Relaxed structures: Pmc21 AlInN2(100) [wurtzite (11-20)] on F-43m CdS(110)

3 cells of AlInN2(100) on 4 of CdS(110), with [010] along [001]; the film is strained by +2.9% and +1.7% in the plane and −1.3% along its normal. The learned potential PET-MAD placed the film on the substrate, for up to three pairs of terminations. DFT then relaxed up to 6 Å on each side of the interface, with the rest of the substrate held and the rest of the film rigid, and the same atoms of each slab alone.

The strained slab of Pmc21 AlInN2(100) [wurtzite (11-20)] alone (36 Al, 36 In and 72 N atoms), relaxed in r2SCAN+rVV10:
144
Lattice="0 5.862 0 -16.5803 0 0 0 0 32" pbc="T T F"
N -11.892 3.857 7.123
N -6.365 3.857 7.123
N -0.838 3.857 7.123
N -14.655 5.371 7.124
N -9.128 5.371 7.124
N -3.602 5.371 7.124
Al -15.653 3.904 7.412
Al -10.126 3.904 7.412
Al -4.599 3.904 7.412
Al -12.889 5.323 7.413
Al -7.363 5.323 7.413
Al -1.836 5.323 7.413
In -15.554 0.696 8.648
In -10.028 0.696 8.648
In -4.501 0.696 8.648
In -12.791 2.669 8.647
In -7.264 2.67 8.647
In -1.738 2.67 8.647
N -12.24 0.588 8.768
N -6.713 0.588 8.768
N -1.186 0.588 8.768
N -15.003 2.777 8.768
N -9.477 2.777 8.768
N -3.95 2.777 8.768
N -11.979 3.819 10.345
N -6.453 3.819 10.345
N -0.926 3.819 10.345
N -14.742 5.408 10.345
N -9.216 5.408 10.345
N -3.689 5.408 10.345
Al -15.583 3.693 10.389
Al -10.057 3.693 10.389
Al -4.53 3.693 10.389
Al -12.82 5.535 10.389
Al -7.293 5.535 10.389
Al -1.766 5.535 10.389
N -12.271 0.579 11.981
N -6.744 0.579 11.981
N -1.218 0.579 11.981
In -15.579 0.664 11.981
In -10.052 0.664 11.981
In -4.526 0.664 11.981
In -12.816 2.701 11.98
In -7.29 2.701 11.98
In -1.763 2.701 11.98
N -15.034 2.787 11.98
N -9.508 2.787 11.98
N -3.981 2.787 11.98
Al -15.59 3.682 13.604
Al -10.063 3.682 13.604
Al -4.536 3.682 13.604
N -11.983 3.838 13.604
N -6.456 3.838 13.604
N -0.93 3.838 13.604
N -14.748 5.388 13.604
N -9.221 5.388 13.604
N -3.694 5.388 13.604
Al -12.828 5.545 13.604
Al -7.301 5.545 13.604
Al -1.774 5.545 13.604
N -12.271 0.579 15.227
N -6.744 0.579 15.227
N -1.218 0.579 15.227
In -15.579 0.664 15.228
In -10.052 0.664 15.228
In -4.526 0.664 15.228
In -12.816 2.701 15.227
In -7.29 2.701 15.227
In -1.763 2.701 15.227
N -15.034 2.787 15.227
N -9.508 2.787 15.227
N -3.981 2.787 15.227
Al -15.59 3.682 16.851
Al -10.063 3.682 16.851
Al -4.536 3.682 16.851
N -11.983 3.838 16.851
N -6.456 3.838 16.851
N -0.93 3.838 16.851
N -14.748 5.388 16.851
N -9.221 5.388 16.851
N -3.694 5.388 16.851
Al -12.828 5.545 16.851
Al -7.301 5.545 16.851
Al -1.774 5.545 16.851
N -12.271 0.579 18.474
N -6.744 0.579 18.474
N -1.218 0.579 18.474
In -15.579 0.664 18.474
In -10.052 0.664 18.474
In -4.526 0.664 18.474
In -12.816 2.701 18.474
In -7.29 2.701 18.474
In -1.763 2.701 18.474
N -15.034 2.787 18.474
N -9.508 2.787 18.474
N -3.981 2.787 18.474
Al -15.59 3.682 20.097
Al -10.063 3.682 20.097
Al -4.536 3.682 20.097
N -11.983 3.838 20.098
N -6.456 3.838 20.098
N -0.93 3.838 20.098
N -14.748 5.388 20.097
N -9.221 5.388 20.097
N -3.694 5.388 20.097
Al -12.828 5.545 20.097
Al -7.301 5.545 20.097
Al -1.774 5.545 20.097
N -12.276 0.579 21.705
N -6.749 0.579 21.705
N -1.222 0.579 21.705
In -15.581 0.664 21.709
In -10.055 0.664 21.709
In -4.528 0.664 21.709
In -12.818 2.699 21.707
In -7.291 2.699 21.707
In -1.764 2.699 21.707
N -15.039 2.786 21.704
N -9.512 2.786 21.704
N -3.986 2.786 21.704
Al -15.566 3.677 23.359
Al -10.04 3.677 23.359
Al -4.513 3.677 23.359
N -11.96 3.839 23.379
N -6.433 3.839 23.379
N -0.906 3.839 23.379
N -14.724 5.385 23.38
N -9.197 5.385 23.38
N -3.67 5.385 23.38
Al -12.803 5.547 23.36
Al -7.277 5.547 23.36
Al -1.75 5.547 23.36
In -15.671 0.783 24.825
In -10.145 0.783 24.825
In -4.618 0.783 24.825
In -12.909 2.574 24.82
In -7.382 2.574 24.82
In -1.855 2.574 24.82
N -12.199 0.619 24.865
N -6.672 0.619 24.865
N -1.145 0.619 24.865
N -14.963 2.739 24.863
N -9.437 2.739 24.863
N -3.91 2.739 24.863

The interface (36 Al, 44 Cd, 36 In, 72 N and 44 S atoms), relaxed in r2SCAN+rVV10:
232
Lattice="0 5.862 0 -16.5803 0 0 0 0 53.76" pbc="T T F"
S -14.5 1.59 6.587
S -10.355 1.59 6.587
S -6.21 1.59 6.587
S -2.065 1.59 6.587
Cd -16.574 0.443 7.235
Cd -12.428 0.443 7.235
Cd -8.283 0.443 7.235
Cd -4.138 0.443 7.235
Cd -14.503 2.965 8.684
Cd -10.358 2.965 8.684
Cd -6.213 2.965 8.684
Cd -2.067 2.965 8.684
S -16.575 4.418 8.853
S -12.43 4.418 8.853
S -8.285 4.418 8.853
S -4.14 4.418 8.853
S -14.504 1.511 10.824
S -10.359 1.511 10.824
S -6.214 1.511 10.824
S -2.069 1.511 10.824
Cd -16.577 0.048 10.918
Cd -12.432 0.048 10.918
Cd -8.287 0.048 10.918
Cd -4.142 0.048 10.918
Cd -14.508 2.931 12.928
Cd -10.363 2.931 12.928
Cd -6.218 2.931 12.928
Cd -2.072 2.931 12.928
S -12.435 4.396 12.928
S -8.29 4.396 12.928
S -4.145 4.396 12.928
S 0 4.396 12.928
Cd -12.435 0 15.001
Cd -8.29 0 15.001
Cd -4.145 0 15.001
Cd 0 0 15.001
S -14.508 1.466 15.001
S -10.363 1.466 15.001
S -6.218 1.466 15.001
S -2.072 1.466 15.001
Cd -14.508 2.931 17.073
Cd -10.363 2.931 17.073
Cd -6.218 2.931 17.073
Cd -2.072 2.931 17.073
S -12.435 4.396 17.073
S -8.29 4.396 17.073
S -4.145 4.396 17.073
S 0 4.396 17.073
Cd -12.435 0 19.146
Cd -8.29 0 19.146
Cd -4.145 0 19.146
Cd 0 0 19.146
S -14.508 1.466 19.146
S -10.363 1.466 19.146
S -6.218 1.466 19.146
S -2.072 1.466 19.146
Cd -14.508 2.931 21.219
Cd -10.363 2.931 21.219
Cd -6.218 2.931 21.219
Cd -2.072 2.931 21.219
S -12.435 4.396 21.219
S -8.29 4.396 21.219
S -4.145 4.396 21.219
S 0 4.396 21.219
Cd -8.161 0.096 23.215
Cd -0.129 0.077 23.238
S -14.533 1.43 23.226
S -10.365 1.398 23.2
S -6.119 1.496 23.321
S -2.175 1.484 23.31
Cd -12.46 5.851 23.309
Cd -4.156 5.702 23.43
Cd -10.494 3.216 24.88
Cd -14.462 3.251 24.917
S -8.308 4.402 25.19
S -0.022 4.478 25.29
Cd -1.941 2.809 25.514
S -4.148 4.107 25.457
S -12.453 4.646 25.544
Cd -6.348 2.798 25.557
S -10.095 2.057 27.14
S -6.465 0.9 27.247
S -14.802 2.093 27.188
Cd -9.027 5.695 27.187
S -1.824 1.011 27.304
Cd -4.15 5.851 27.332
Cd -15.96 5.742 27.392
Cd -12.466 2.287 27.684
In -15.615 3.182 29.356
In -9.832 3.282 29.366
N -14.965 5.263 29.377
N -9.239 5.312 29.389
In -1.762 5.333 29.424
In -7.048 5.383 29.391
In -4.54 3.239 29.49
In -12.86 5.213 29.46
N -3.892 5.252 29.503
N -12.019 3.31 29.577
N -6.602 3.355 29.568
N -1.074 3.384 29.591
Al -9.91 0.382 30.91
N -11.851 0.574 30.883
N -14.604 2.078 30.921
Al -15.496 0.387 30.961
Al -4.422 0.385 31.02
N -0.801 0.633 30.961
N -6.307 0.651 31.024
N -9.08 2.089 30.952
N -3.557 2.078 30.963
Al -12.701 2.291 31.007
Al -7.169 2.338 31.014
Al -1.649 2.34 30.996
In -15.49 3.222 32.575
N -12.166 3.158 32.635
In -9.947 3.231 32.588
In -4.436 3.242 32.616
In -12.701 5.281 32.595
In -7.198 5.299 32.587
In -1.644 5.29 32.582
N -14.923 5.352 32.588
N -9.428 5.363 32.581
N -3.866 5.351 32.63
N -6.651 3.193 32.666
N -1.117 3.178 32.662
Al -15.486 0.393 34.224
Al -9.959 0.393 34.224
Al -4.432 0.393 34.224
N -11.879 0.549 34.224
N -6.352 0.549 34.224
N -0.826 0.549 34.224
N -14.644 2.099 34.224
N -9.117 2.099 34.224
N -3.59 2.099 34.224
Al -12.724 2.255 34.224
Al -7.197 2.255 34.224
Al -1.67 2.255 34.224
In -15.475 3.236 35.847
N -12.167 3.151 35.847
In -9.948 3.236 35.847
N -6.64 3.151 35.847
In -4.421 3.236 35.847
N -1.114 3.151 35.847
In -12.712 5.273 35.847
In -7.185 5.273 35.847
In -1.659 5.273 35.847
N -14.93 5.359 35.847
N -9.403 5.359 35.847
N -3.877 5.359 35.847
Al -15.486 0.393 37.47
Al -9.959 0.393 37.47
Al -4.432 0.393 37.47
N -11.879 0.549 37.471
N -6.352 0.549 37.471
N -0.826 0.549 37.471
N -14.644 2.099 37.47
N -9.117 2.099 37.47
N -3.59 2.099 37.47
Al -12.724 2.255 37.47
Al -7.197 2.255 37.47
Al -1.67 2.255 37.47
In -15.475 3.236 39.094
N -12.167 3.151 39.094
In -9.948 3.236 39.094
N -6.64 3.151 39.094
In -4.421 3.236 39.094
N -1.114 3.151 39.094
In -12.712 5.273 39.093
In -7.185 5.273 39.093
In -1.659 5.273 39.093
N -14.93 5.359 39.093
N -9.403 5.359 39.093
N -3.877 5.359 39.093
Al -15.486 0.393 40.717
Al -9.959 0.393 40.717
Al -4.432 0.393 40.717
N -11.879 0.549 40.717
N -6.352 0.549 40.717
N -0.826 0.549 40.717
N -14.644 2.099 40.717
N -9.117 2.099 40.717
N -3.59 2.099 40.717
Al -12.724 2.255 40.717
Al -7.197 2.255 40.717
Al -1.67 2.255 40.717
In -15.475 3.236 42.341
N -12.167 3.151 42.34
In -9.948 3.236 42.341
N -6.64 3.151 42.34
In -4.421 3.236 42.341
N -1.114 3.151 42.34
In -12.712 5.273 42.34
In -7.185 5.273 42.34
In -1.659 5.273 42.34
N -14.93 5.359 42.34
N -9.403 5.359 42.34
N -3.877 5.359 42.34
Al -15.479 0.401 43.928
Al -9.952 0.401 43.928
Al -4.425 0.401 43.928
Al -12.715 2.245 43.928
Al -7.188 2.245 43.928
Al -1.662 2.245 43.928
N -11.877 0.525 43.975
N -6.35 0.525 43.975
N -0.824 0.525 43.975
N -14.641 2.12 43.975
N -9.114 2.12 43.975
N -3.587 2.12 43.975
N -12.127 3.167 45.549
N -6.6 3.167 45.549
N -1.073 3.167 45.549
N -14.892 5.343 45.549
N -9.365 5.343 45.549
N -3.838 5.343 45.549
In -15.441 3.268 45.672
In -9.915 3.268 45.672
In -4.388 3.268 45.672
In -12.68 5.241 45.674
In -7.153 5.241 45.674
In -1.626 5.241 45.674
Al -15.535 0.613 46.897
Al -10.008 0.613 46.897
Al -4.482 0.613 46.897
Al -12.772 2.035 46.896
Al -7.245 2.035 46.896
Al -1.718 2.035 46.896
N -11.772 0.57 47.185
N -6.246 0.57 47.185
N -0.719 0.57 47.185
N -14.535 2.077 47.186
N -9.008 2.077 47.186
N -3.482 2.077 47.186

The strained slab of Pmc21 AlInN2(100) [wurtzite (11-20)] alone (36 Al, 36 In and 72 N atoms), relaxed in r2SCAN+rVV10:
144
Lattice="0 5.862 0 -16.5803 0 0 0 0 32" pbc="T T F"
N -12.106 3.211 7.137
N -6.579 3.211 7.137
N -1.053 3.211 7.137
N -14.87 5.309 7.138
N -9.343 5.309 7.138
N -3.816 5.309 7.138
In -15.57 3.347 7.158
In -10.043 3.347 7.158
In -4.516 3.347 7.158
In -12.806 5.173 7.159
In -7.279 5.173 7.159
In -1.752 5.173 7.159
Al -15.466 0.389 8.639
Al -9.939 0.389 8.639
Al -4.412 0.388 8.639
N -11.856 0.562 8.617
N -6.329 0.562 8.617
N -0.803 0.562 8.617
N -14.62 2.097 8.617
N -9.093 2.097 8.617
N -3.566 2.097 8.617
Al -12.702 2.271 8.639
Al -7.176 2.271 8.639
Al -1.649 2.271 8.639
In -15.483 3.241 10.28
N -12.176 3.157 10.303
In -9.956 3.241 10.28
N -6.65 3.157 10.303
In -4.429 3.241 10.28
N -1.123 3.157 10.303
In -12.719 5.281 10.281
In -7.192 5.281 10.28
In -1.666 5.281 10.281
N -14.939 5.364 10.303
N -9.412 5.365 10.303
N -3.886 5.364 10.303
Al -15.49 0.399 11.903
Al -9.963 0.399 11.903
Al -4.436 0.399 11.903
N -11.883 0.555 11.904
N -6.357 0.555 11.904
N -0.83 0.555 11.904
N -14.648 2.105 11.903
N -9.121 2.105 11.903
N -3.594 2.105 11.903
Al -12.728 2.262 11.903
Al -7.201 2.262 11.903
Al -1.674 2.262 11.903
In -15.479 3.243 13.527
N -12.171 3.157 13.527
In -9.952 3.243 13.527
N -6.644 3.157 13.527
In -4.426 3.243 13.527
N -1.118 3.157 13.527
In -12.716 5.279 13.526
In -7.19 5.279 13.526
In -1.663 5.279 13.526
N -14.934 5.365 13.526
N -9.408 5.365 13.526
N -3.881 5.365 13.526
Al -15.49 0.399 15.15
Al -9.963 0.399 15.15
Al -4.436 0.399 15.15
Al -12.728 2.262 15.15
Al -7.201 2.262 15.15
Al -1.674 2.262 15.15
N -11.883 0.555 15.15
N -6.357 0.555 15.15
N -0.83 0.555 15.15
N -14.648 2.105 15.15
N -9.121 2.105 15.15
N -3.594 2.105 15.15
In -15.479 3.243 16.774
N -12.171 3.157 16.773
In -9.952 3.243 16.774
N -6.644 3.157 16.773
In -4.426 3.243 16.774
N -1.118 3.157 16.773
In -12.716 5.279 16.773
In -7.19 5.279 16.773
In -1.663 5.279 16.773
N -14.934 5.365 16.773
N -9.408 5.365 16.773
N -3.881 5.365 16.773
Al -15.49 0.399 18.396
Al -9.963 0.399 18.396
Al -4.436 0.399 18.396
N -11.883 0.555 18.397
N -6.357 0.555 18.397
N -0.83 0.555 18.397
N -14.648 2.105 18.397
N -9.121 2.105 18.397
N -3.594 2.105 18.397
Al -12.728 2.262 18.396
Al -7.201 2.262 18.396
Al -1.674 2.262 18.396
In -15.479 3.243 20.02
N -12.171 3.157 20.02
In -9.952 3.243 20.02
N -6.644 3.157 20.02
In -4.426 3.243 20.02
N -1.118 3.157 20.02
In -12.716 5.279 20.02
In -7.19 5.279 20.02
In -1.663 5.279 20.02
N -14.934 5.365 20.019
N -9.408 5.365 20.019
N -3.881 5.365 20.019
Al -15.483 0.407 21.608
Al -9.956 0.407 21.608
Al -4.429 0.407 21.608
Al -12.719 2.251 21.608
Al -7.193 2.251 21.608
Al -1.666 2.251 21.608
N -11.881 0.532 21.655
N -6.355 0.532 21.655
N -0.828 0.532 21.655
N -14.645 2.126 21.654
N -9.119 2.126 21.654
N -3.592 2.126 21.654
N -12.131 3.173 23.228
N -6.605 3.173 23.228
N -1.078 3.173 23.228
N -14.896 5.349 23.229
N -9.37 5.349 23.229
N -3.843 5.349 23.229
In -15.446 3.274 23.352
In -9.919 3.274 23.352
In -4.392 3.274 23.352
In -12.684 5.247 23.353
In -7.157 5.247 23.353
In -1.631 5.247 23.353
Al -15.539 0.619 24.577
Al -10.012 0.619 24.577
Al -4.486 0.619 24.577
Al -12.776 2.041 24.575
Al -7.249 2.041 24.575
Al -1.722 2.041 24.575
N -11.777 0.576 24.865
N -6.25 0.576 24.865
N -0.723 0.576 24.865
N -14.54 2.083 24.865
N -9.013 2.083 24.865
N -3.486 2.083 24.865
